Relaxed crystal structures

MgTiNi2Sb2 (R3m), relaxed in r2SCAN:
{"group": "R3m", "cell": {"a": 4.21, "c": 20.705}, "sites": [["Mg", "3a", 0, 0, 0], ["Ti", "3a", 0, 0, 0.5023], ["Ni", "3a", 0, 0, 0.1294], ["Ni", "3a", 0, 0, 0.6204], ["Sb", "3a", 0, 0, 0.2509], ["Sb", "3a", 0, 0, 0.75]]}

Ti2Ni2InSb (R3m), relaxed in r2SCAN:
{"group": "R3m", "cell": {"a": 4.175, "c": 20.46}, "sites": [["In", "3a", 0, 0, 0], ["Sb", "3a", 0, 0, 0.5001], ["Ni", "3a", 0, 0, 0.1265], ["Ni", "3a", 0, 0, 0.6235], ["Ti", "3a", 0, 0, 0.2526], ["Ti", "3a", 0, 0, 0.7465]]}

Ti2Ni2InSb (R3m), relaxed in r2SCAN:
{"group": "R3m", "cell": {"a": 4.181, "c": 41.012}, "sites": [["In", "3a", 0, 0, 0], ["In", "3a", 0, 0, 0.2509], ["Sb", "3a", 0, 0, 0.501], ["Sb", "3a", 0, 0, 0.7491], ["Ni", "3a", 0, 0, 0.065], ["Ni", "3a", 0, 0, 0.3136], ["Ni", "3a", 0, 0, 0.5611], ["Ni", "3a", 0, 0, 0.8117], ["Ti", "3a", 0, 0, 0.1253], ["Ti", "3a", 0, 0, 0.3726], ["Ti", "3a", 0, 0, 0.625], ["Ti", "3a", 0, 0, 0.8773]]}

TiNi2ZnSb2 (R3m), relaxed in r2SCAN:
{"group": "R3m", "cell": {"a": 4.152, "c": 20.658}, "sites": [["Zn", "3a", 0, 0, 0], ["Ti", "3a", 0, 0, 0.5022], ["Ni", "3a", 0, 0, 0.1288], ["Ni", "3a", 0, 0, 0.6244], ["Sb", "3a", 0, 0, 0.2517], ["Sb", "3a", 0, 0, 0.7497]]}

HfNi2ZnSb2 (R3m), relaxed in r2SCAN:
{"group": "R3m", "cell": {"a": 4.22, "c": 21.064}, "sites": [["Zn", "3a", 0, 0, 0], ["Hf", "3a", 0, 0, 0.5027], ["Ni", "3a", 0, 0, 0.128], ["Ni", "3a", 0, 0, 0.6264], ["Sb", "3a", 0, 0, 0.2545], ["Sb", "3a", 0, 0, 0.7487]]}

ZrNi2ZnSb2 (R3m), relaxed in r2SCAN:
{"group": "R3m", "cell": {"a": 4.23, "c": 21.162}, "sites": [["Zn", "3a", 0, 0, 0], ["Zr", "3a", 0, 0, 0.5025], ["Ni", "3a", 0, 0, 0.127], ["Ni", "3a", 0, 0, 0.6268], ["Sb", "3a", 0, 0, 0.2549], ["Sb", "3a", 0, 0, 0.748]]}

ScNbNi2Sn2 (R3m), relaxed in r2SCAN:
{"group": "R3m", "cell": {"a": 4.255, "c": 20.931}, "sites": [["Sc", "3a", 0, 0, 0], ["Nb", "3a", 0, 0, 0.5024], ["Ni", "3a", 0, 0, 0.1297], ["Ni", "3a", 0, 0, 0.6213], ["Sn", "3a", 0, 0, 0.2509], ["Sn", "3a", 0, 0, 0.7508]]}

HfNi2CdSb2 (R3m), relaxed in PBEsol:
{"group": "R3m", "cell": {"a": 4.272, "c": 21.425}, "sites": [["Cd", "3a", 0, 0, 0], ["Hf", "3a", 0, 0, 0.5008], ["Ni", "3a", 0, 0, 0.1279], ["Ni", "3a", 0, 0, 0.62], ["Sb", "3a", 0, 0, 0.2492], ["Sb", "3a", 0, 0, 0.7493]]}

Hf4Ni5Sn4 (R3m), relaxed in PBEsol:
{"group": "R3m", "cell": {"a": 4.303, "c": 42.186}, "sites": [["Sn", "3a", 0, 0, 0], ["Sn", "3a", 0, 0, 0.2517], ["Sn", "3a", 0, 0, 0.4991], ["Sn", "3a", 0, 0, 0.7492], ["Ni", "3a", 0, 0, 0.0617], ["Ni", "3a", 0, 0, 0.3133], ["Ni", "3a", 0, 0, 0.5639], ["Ni", "3a", 0, 0, 0.8116], ["Ni", "3a", 0, 0, 0.186], ["Hf", "3a", 0, 0, 0.1231], ["Hf", "3a", 0, 0, 0.3749], ["Hf", "3a", 0, 0, 0.6258], ["Hf", "3a", 0, 0, 0.8769]]}

LiTaNi2Sb2 (R3m), relaxed in PBEsol:
{"group": "R3m", "cell": {"a": 4.153, "c": 20.44}, "sites": [["Li", "3a", 0, 0, 0], ["Ta", "3a", 0, 0, 0.5019], ["Ni", "3a", 0, 0, 0.1308], ["Ni", "3a", 0, 0, 0.6203], ["Sb", "3a", 0, 0, 0.2558], ["Sb", "3a", 0, 0, 0.7454]]}

LiVNi2Sb2 (R3m), relaxed in PBEsol:
{"group": "R3m", "cell": {"a": 4.081, "c": 20.118}, "sites": [["Li", "3a", 0, 0, 0], ["V", "3a", 0, 0, 0.5006], ["Ni", "3a", 0, 0, 0.1297], ["Ni", "3a", 0, 0, 0.618], ["Sb", "3a", 0, 0, 0.252], ["Sb", "3a", 0, 0, 0.7459]]}

NaTaNi2Sb2 (R3m), relaxed in PBEsol:
{"group": "R3m", "cell": {"a": 4.221, "c": 21.333}, "sites": [["Na", "3a", 0, 0, 0], ["Ta", "3a", 0, 0, 0.4997], ["Ni", "3a", 0, 0, 0.1305], ["Ni", "3a", 0, 0, 0.6114], ["Sb", "3a", 0, 0, 0.2485], ["Sb", "3a", 0, 0, 0.7481]]}

LiTaNi2Sb2 (R3m), relaxed in r2SCAN:
{"group": "R3m", "cell": {"a": 4.177, "c": 20.537}, "sites": [["Li", "3a", 0, 0, 0], ["Ta", "3a", 0, 0, 0.5026], ["Ni", "3a", 0, 0, 0.1315], ["Ni", "3a", 0, 0, 0.6203], ["Sb", "3a", 0, 0, 0.2561], ["Sb", "3a", 0, 0, 0.746]]}

CaHfNi2Sb2 (R3m), relaxed in r2SCAN:
{"group": "R3m", "cell": {"a": 4.358, "c": 22.042}, "sites": [["Ca", "3a", 0, 0, 0], ["Hf", "3a", 0, 0, 0.5016], ["Ni", "3a", 0, 0, 0.131], ["Ni", "3a", 0, 0, 0.6126], ["Sb", "3a", 0, 0, 0.248], ["Sb", "3a", 0, 0, 0.7536]]}
